Relaxed crystal structures

Ca4Al6O13 (I-43m), relaxed in PBEsol:
{"group": "I-43m", "cell": {"a": 8.785}, "sites": [["Ca", "8c", 0.153, 0.153, 0.153], ["Al", "12d", 0.25, 0.5, 0], ["O", "24g", 0.139, 0.139, 0.4076], ["O", "2a", 0, 0, 0]]}

CaIn2O4 (Fd-3m), relaxed in PBEsol:
{"group": "Fd-3m", "origin": 2, "cell": {"a": 9.266}, "sites": [["Ca", "8a", 0.125, 0.125, 0.125], ["In", "16d", 0.5, 0.5, 0.5], ["O", "32e", 0.2635, 0.2635, 0.2635]]}

Ca3WO6 (R-3), relaxed in PBEsol:
{"group": "R-3", "cell": {"a": 9.316, "c": 10.926}, "sites": [["W", "3a", 0, 0, 0], ["W", "3b", 0, 0, 0.5], ["Ca", "18f", 0.0419, 0.2697, 0.2054], ["O", "18f", 0.0278, 0.1863, 0.4036], ["O", "18f", 0.1782, 0.1518, 0.1044]]}

Ca3MoO6 (R-3), relaxed in PBEsol:
{"group": "R-3", "cell": {"a": 9.299, "c": 10.891}, "sites": [["Mo", "3a", 0, 0, 0], ["Mo", "3b", 0, 0, 0.5], ["Ca", "18f", 0.0427, 0.27, 0.2044], ["O", "18f", 0.0273, 0.1859, 0.4034], ["O", "18f", 0.1784, 0.1517, 0.1042]]}

Ca3TeO6 (R-3), relaxed in PBEsol:
{"group": "R-3", "cell": {"a": 9.364, "c": 11.033}, "sites": [["Te", "3a", 0, 0, 0], ["Te", "3b", 0, 0, 0.5], ["Ca", "18f", 0.0389, 0.2682, 0.2087], ["O", "18f", 0.0291, 0.1882, 0.4046], ["O", "18f", 0.1777, 0.1513, 0.1055]]}
